Relaxed structures from a DFT study of these cases:
- Re (P63/mmc)
- pseudomorphic Re on Ir(111)

They can include metastable forms and reference structures, such as a clean host or a free molecule. Learned potentials proposed many of the starting structures, and made any amorphous part.

Whole layers (Ir8Re), relaxed in r2SCAN+rVV10 with the first 2 atoms held:
9
Lattice="2.7111 0 0 1.3555 2.3478 0 0 0 37.5" pbc="T T F"
Ir 1.355 0.783 2
Ir 2.711 1.565 4.214
Ir 0 0 6.408
Ir 1.356 0.783 8.63
Ir 2.712 1.566 10.843
Ir 0.001 0.001 13.055
Ir 1.357 0.783 15.264
Ir 2.713 1.566 17.558
Re 0.002 0.001 19.675

Whole layers (Ir8Re), relaxed in r2SCAN+rVV10 with the first 2 atoms held:
9
Lattice="2.7111 0 0 1.3555 2.3478 0 0 0 37.5" pbc="T T F"
Ir 1.355 0.783 2
Ir 2.711 1.565 4.214
Ir 4.066 2.348 6.407
Ir 1.355 0.782 8.628
Ir 2.71 1.565 10.84
Ir 4.065 2.347 13.051
Ir 1.354 0.782 15.265
Ir 2.711 1.565 17.529
Re 1.355 0.782 19.635

Whole layers (Ir8Re), relaxed in PBEsol with the first 2 atoms held:
9
Lattice="2.7085 0 0 1.3542 2.3456 0 0 0 37.4648" pbc="T T F"
Ir 1.354 0.782 1.998
Ir 2.708 1.564 4.21
Ir 0.002 0.001 6.404
Ir 1.359 0.785 8.624
Ir 2.715 1.568 10.835
Ir 0.008 0.005 13.046
Ir 1.363 0.787 15.259
Ir 2.717 1.569 17.517
Re 1.363 0.787 19.622

Whole layers (Ir8Re), relaxed in rev-vdW-DF2 with the first 2 atoms held:
9
Lattice="2.7288 0 0 1.3644 2.3632 0 0 0 37.7456" pbc="T T F"
Ir 1.364 0.788 2.013
Ir 2.729 1.575 4.241
Ir 4.091 2.362 6.45
Ir 1.36 0.785 8.686
Ir 2.723 1.572 10.913
Ir 4.086 2.359 13.139
Ir 1.356 0.783 15.368
Ir 2.72 1.571 17.646
Re 1.355 0.783 19.762

Whole layers (Ir8Re), relaxed in RPBE with the first 2 atoms held:
9
Lattice="2.7481 0 0 1.374 2.3799 0 0 0 38.0126" pbc="T T F"
Ir 1.374 0.793 2.027
Ir 2.748 1.587 4.271
Ir 4.12 2.378 6.494
Ir 1.369 0.79 8.745
Ir 2.741 1.583 10.989
Ir 4.114 2.375 13.23
Ir 1.366 0.788 15.474
Ir 2.741 1.582 17.773
Re 1.367 0.789 19.897

Whole layers (Ir8Re2), relaxed in r2SCAN+rVV10 with the first 2 atoms held:
10
Lattice="2.7111 0 0 1.3555 2.3478 0 0 0 37.5" pbc="T T F"
Ir 1.355 0.783 2
Ir 2.711 1.565 4.214
Ir 4.065 2.347 6.408
Ir 1.354 0.78 8.63
Ir 2.708 1.562 10.846
Ir 4.063 2.344 13.063
Ir 1.352 0.778 15.262
Ir 2.707 1.56 17.517
Re 1.35 0.777 19.735
Re 2.706 1.56 21.835

Whole layers (Ir8Re2), relaxed in r2SCAN+rVV10 with the first 2 atoms held:
10
Lattice="2.7111 0 0 1.3555 2.3478 0 0 0 37.5" pbc="T T F"
Ir 1.355 0.783 2
Ir 2.711 1.565 4.214
Ir 1.355 2.347 6.407
Ir 1.355 0.781 8.63
Ir 2.71 1.563 10.845
Ir 1.354 2.345 13.06
Ir 1.354 0.779 15.265
Ir 2.71 1.562 17.497
Re 1.354 0.779 19.746
Re 1.354 2.345 21.899

Whole layers (Ir8Re2), relaxed in PBEsol with the first 2 atoms held:
10
Lattice="2.7085 0 0 1.3542 2.3456 0 0 0 37.4648" pbc="T T F"
Ir 1.354 0.782 1.998
Ir 2.708 1.564 4.21
Ir 0.001 0.002 6.402
Ir 1.357 0.786 8.62
Ir 2.713 1.57 10.834
Ir 0.005 0.007 13.048
Ir 1.36 0.79 15.245
Ir 2.715 1.572 17.496
Re 1.36 0.79 19.711
Re 2.714 1.572 21.814

Whole layers (Ir8Re2), relaxed in rev-vdW-DF2 with the first 2 atoms held:
10
Lattice="2.7288 0 0 1.3644 2.3632 0 0 0 37.7456" pbc="T T F"
Ir 1.364 0.788 2.013
Ir 2.729 1.575 4.241
Ir 1.362 2.36 6.45
Ir 1.36 0.782 8.686
Ir 2.723 1.567 10.917
Ir 4.087 2.353 13.148
Ir 1.358 0.777 15.362
Ir 2.723 1.566 17.633
Re 1.359 0.778 19.86
Re 2.724 1.566 21.969

Whole layers (Ir8Re2), relaxed in RPBE with the first 2 atoms held:
10
Lattice="2.7481 0 0 1.374 2.3799 0 0 0 38.0126" pbc="T T F"
Ir 1.374 0.793 2.027
Ir 2.748 1.587 4.271
Ir 4.12 2.377 6.494
Ir 1.37 0.788 8.746
Ir 2.743 1.58 10.993
Ir 4.116 2.372 13.24
Ir 1.368 0.785 15.468
Ir 2.743 1.578 17.757
Re 1.369 0.785 19.999
Re 2.743 1.579 22.118

Whole layers (Ir8Re3), relaxed in r2SCAN+rVV10 with the first 2 atoms held:
11
Lattice="2.7111 0 0 1.3555 2.3478 0 0 0 37.5" pbc="T T F"
Ir 1.355 0.783 2
Ir 2.711 1.565 4.214
Ir 4.066 2.348 6.408
Ir 1.354 0.782 8.63
Ir 2.709 1.565 10.844
Ir 4.064 2.347 13.059
Ir 1.353 0.783 15.266
Ir 2.709 1.566 17.533
Re 1.354 0.784 19.678
Re 2.71 1.567 21.959
Re 2.71 0.003 24.102

Whole layers (Ir8Re3), relaxed in r2SCAN+rVV10 with the first 2 atoms held:
11
Lattice="2.7111 0 0 1.3555 2.3478 0 0 0 37.5" pbc="T T F"
Ir 1.355 0.783 2
Ir 2.711 1.565 4.214
Ir 1.354 2.346 6.408
Ir 1.353 0.779 8.629
Ir 2.708 1.561 10.844
Ir 4.063 2.342 13.059
Ir 1.351 0.776 15.265
Ir 2.706 1.558 17.532
Re 1.351 0.776 19.674
Re 2.706 1.558 21.965
Re 1.351 0.776 24.095

Whole layers (Ir8Re3), relaxed in PBEsol with the first 2 atoms held:
11
Lattice="2.7085 0 0 1.3542 2.3456 0 0 0 37.4648" pbc="T T F"
Ir 1.354 0.782 1.998
Ir 2.708 1.564 4.21
Ir 0.003 0.002 6.402
Ir 1.36 0.786 8.621
Ir 2.717 1.569 10.833
Ir 0.011 0.007 13.047
Ir 1.367 0.79 15.252
Ir 2.723 1.573 17.514
Re 1.37 0.792 19.657
Re 2.725 1.574 21.935
Re 0.017 0.01 24.076

Whole layers (Ir8Re3), relaxed in rev-vdW-DF2 with the first 2 atoms held:
11
Lattice="2.7288 0 0 1.3644 2.3632 0 0 0 37.7456" pbc="T T F"
Ir 1.364 0.788 2.013
Ir 2.729 1.575 4.241
Ir 1.364 2.362 6.451
Ir 1.363 0.785 8.687
Ir 2.727 1.572 10.916
Ir 1.362 2.359 13.147
Ir 1.362 0.783 15.369
Ir 2.727 1.57 17.651
Re 1.363 0.782 19.805
Re 2.728 1.569 22.095
Re 1.364 2.357 24.246

Whole layers (Ir8Re3), relaxed in RPBE with the first 2 atoms held:
11
Lattice="2.7481 0 0 1.374 2.3799 0 0 0 38.0126" pbc="T T F"
Ir 1.374 0.793 2.027
Ir 2.748 1.587 4.271
Ir 1.373 2.379 6.494
Ir 1.373 0.791 8.748
Ir 2.747 1.583 10.993
Ir 1.373 2.375 13.239
Ir 1.373 0.787 15.475
Ir 2.748 1.58 17.777
Re 1.374 0.786 19.942
Re 2.749 1.578 22.25
Re 1.375 2.372 24.409

Whole layers (Ir8Re), relaxed in r2SCAN+rVV10 with the first 2 atoms held:
9
Lattice="2.7111 0 0 1.3555 2.3478 0 0 0 37.5" pbc="T T F"
Ir 1.355 0.783 2
Ir 2.711 1.565 4.214
Ir 0.001 0 6.409
Ir 1.357 0.783 8.632
Ir 2.713 1.566 10.841
Ir 0.002 0.001 13.048
Ir 1.358 0.784 15.325
Re 2.714 1.567 17.524
Ir 0.003 0.002 19.658

Whole layers (Ir8Re), relaxed in r2SCAN+rVV10 with the first 2 atoms held:
9
Lattice="2.7111 0 0 1.3555 2.3478 0 0 0 37.5" pbc="T T F"
Ir 1.355 0.783 2
Ir 2.711 1.565 4.214
Ir 0 0 6.408
Ir 1.356 0.783 8.63
Ir 2.712 1.566 10.84
Ir 0.001 0 13.045
Ir 1.356 0.783 15.343
Re 2.711 1.565 17.497
Ir 1.356 0.783 19.605

Whole layers (Ir8Re), relaxed in PBEsol with the first 2 atoms held:
9
Lattice="2.7085 0 0 1.3542 2.3456 0 0 0 37.4648" pbc="T T F"
Ir 1.354 0.782 1.998
Ir 2.708 1.564 4.21
Ir 2.708 0 6.403
Ir 1.353 0.781 8.623
Ir 2.708 1.563 10.831
Ir 4.062 2.345 13.035
Ir 1.354 0.782 15.33
Re 2.708 1.564 17.482
Ir 1.354 0.782 19.588

Whole layers (Ir8Re), relaxed in rev-vdW-DF2 with the first 2 atoms held:
9
Lattice="2.7288 0 0 1.3644 2.3632 0 0 0 37.7456" pbc="T T F"
Ir 1.364 0.788 2.013
Ir 2.729 1.575 4.241
Ir 0.002 0.001 6.451
Ir 1.368 0.79 8.687
Ir 2.734 1.579 10.911
Ir 0.007 0.004 13.131
Ir 1.373 0.793 15.445
Re 2.738 1.581 17.608
Ir 1.374 0.794 19.727

Whole layers (Ir8Re), relaxed in RPBE with the first 2 atoms held:
9
Lattice="2.7481 0 0 1.374 2.3799 0 0 0 38.0126" pbc="T T F"
Ir 1.374 0.793 2.027
Ir 2.748 1.587 4.271
Ir 0.001 0.001 6.494
Ir 1.377 0.795 8.747
Ir 2.752 1.589 10.987
Ir 0.005 0.003 13.222
Ir 1.379 0.796 15.557
Re 2.753 1.589 17.731
Ir 1.379 0.796 19.862
